Relaxed structures: P4/nmm TaMoN(001) on Fm-3m PbPo(100)

5 cells of TaMoN(001) on 2 of PbPo(100), with [2-10] along [001]; the film is strained by −3.4% and −3.4% in the plane and +2.5% along its normal. The learned potential PET-MAD placed the film on the substrate, for up to three pairs of terminations. DFT then relaxed up to 6 Å on each side of the interface, with the rest of the substrate held and the rest of the film rigid, and the same atoms of each slab alone.

The interface (20 Mo, 20 N, 14 Pb, 14 Po and 20 Ta atoms), relaxed in r2SCAN+rVV10:
88
Lattice="4.6911 4.6911 0 -4.6911 4.6911 0 0 0 50.4" pbc="T T F"
Po 2.334 2.355 6.782
Po 2.334 7.046 6.782
Pb -0.022 4.709 6.99
Pb 4.669 4.709 6.99
Pb 2.337 2.351 9.972
Pb 2.337 7.042 9.972
Po -0.013 4.696 10.077
Po 4.678 4.696 10.077
Pb 0 0 13.445
Po -2.346 2.346 13.445
Po 2.346 2.346 13.445
Pb 0 4.691 13.445
Po 0 0 16.762
Pb -2.346 2.346 16.762
Pb 2.346 2.346 16.762
Po 0 4.691 16.762
Pb 0 0 20.079
Po -2.346 2.346 20.079
Po 2.346 2.346 20.079
Pb 0 4.691 20.079
Pb -2.369 2.551 23.369
Po 0.144 4.695 23.43
Po 4.58 4.731 23.434
Pb -2.289 6.88 23.369
Pb 0.253 4.67 26.636
Pb 4.476 4.786 26.648
Po -2.362 2.638 26.674
Po -2.285 6.82 26.675
N 1.913 3.357 29.62
N -0.883 4.273 29.561
N -3.714 5.218 29.564
N 2.872 6.135 29.622
N 0.047 7.091 29.557
Ta -2.759 3.326 29.818
Ta -1.839 6.165 29.818
Ta 0.047 2.4 29.914
Ta 3.806 4.27 29.876
Ta 0.979 5.221 29.879
Mo 1.927 3.336 31.809
Mo -0.899 4.284 31.787
Mo -3.699 5.207 31.788
Mo 2.859 6.156 31.809
Mo 0.047 7.092 31.783
Mo 0.047 2.401 33.357
Mo -2.769 3.341 33.359
Mo 3.803 4.275 33.361
Mo 0.982 5.217 33.361
Mo -1.828 6.151 33.359
Ta 1.924 3.339 35.231
Ta -0.891 4.277 35.231
Ta -3.706 5.215 35.231
Ta 2.862 6.154 35.231
Ta 0.047 7.092 35.231
N 0.047 2.4 35.595
N -2.768 3.338 35.595
N 3.8 4.277 35.595
N 0.985 5.215 35.595
N -1.829 6.153 35.595
N 1.923 3.339 37.53
N -0.891 4.278 37.53
N -3.706 5.216 37.53
N 2.861 6.154 37.53
N 0.047 7.092 37.53
Ta 0.047 2.401 37.89
Ta -2.768 3.34 37.89
Ta 3.8 4.278 37.89
Ta 0.985 5.216 37.89
Ta -1.83 6.154 37.89
Mo 1.921 3.338 39.739
Mo -0.894 4.276 39.739
Mo -3.708 5.214 39.739
Mo 2.859 6.152 39.739
Mo 0.045 7.09 39.739
Mo 0.044 2.399 41.304
Mo -2.77 3.338 41.304
Mo 3.797 4.276 41.304
Mo 0.983 5.214 41.304
Mo -1.832 6.152 41.304
Ta 1.921 3.336 43.199
Ta -0.894 4.274 43.199
Ta -3.708 5.213 43.199
Ta 2.859 6.151 43.199
Ta 0.044 7.089 43.199
N 0.044 2.396 43.565
N -2.77 3.334 43.565
N 3.797 4.273 43.565
N 0.983 5.211 43.565
N -1.832 6.149 43.565

The strained slab of P4/nmm TaMoN(001) alone (20 Mo, 20 N and 20 Ta atoms), relaxed in r2SCAN+rVV10:
60
Lattice="4.6911 4.6911 0 -4.6911 4.6911 0 0 0 28" pbc="T T F"
N 1.928 3.346 6.966
N -0.886 4.284 6.966
N -3.701 5.222 6.966
N 2.867 6.16 6.966
N 0.052 7.098 6.966
Ta 0.052 2.407 7.363
Ta -2.763 3.345 7.363
Ta 3.805 4.284 7.363
Ta 0.99 5.222 7.363
Ta -1.824 6.16 7.363
Mo 1.928 3.346 9.221
Mo -0.886 4.284 9.221
Mo -3.701 5.222 9.221
Mo 2.867 6.16 9.221
Mo 0.052 7.099 9.221
Mo 0.052 2.408 10.801
Mo -2.763 3.346 10.801
Mo 3.805 4.284 10.801
Mo 0.99 5.222 10.801
Mo -1.824 6.16 10.801
Ta 1.929 3.346 12.67
Ta -0.886 4.284 12.67
Ta -3.701 5.222 12.67
Ta 2.867 6.16 12.67
Ta 0.052 7.099 12.67
N 0.052 2.407 13.034
N -2.763 3.345 13.034
N 3.805 4.284 13.034
N 0.99 5.222 13.034
N -1.825 6.16 13.034
N 1.928 3.346 14.969
N -0.886 4.285 14.969
N -3.701 5.223 14.969
N 2.866 6.161 14.969
N 0.052 7.099 14.969
Ta 0.052 2.408 15.329
Ta -2.763 3.346 15.329
Ta 3.805 4.285 15.329
Ta 0.99 5.223 15.329
Ta -1.825 6.161 15.329
Mo 1.926 3.345 17.177
Mo -0.889 4.283 17.177
Mo -3.703 5.221 17.177
Mo 2.864 6.159 17.177
Mo 0.05 7.097 17.177
Mo 0.049 2.406 18.743
Mo -2.765 3.345 18.743
Mo 3.802 4.283 18.743
Mo 0.988 5.221 18.743
Mo -1.827 6.159 18.743
Ta 1.926 3.343 20.638
Ta -0.889 4.281 20.638
Ta -3.704 5.22 20.638
Ta 2.864 6.158 20.638
Ta 0.049 7.096 20.638
N 0.049 2.403 21.004
N -2.765 3.341 21.004
N 3.802 4.28 21.004
N 0.988 5.218 21.004
N -1.827 6.156 21.004
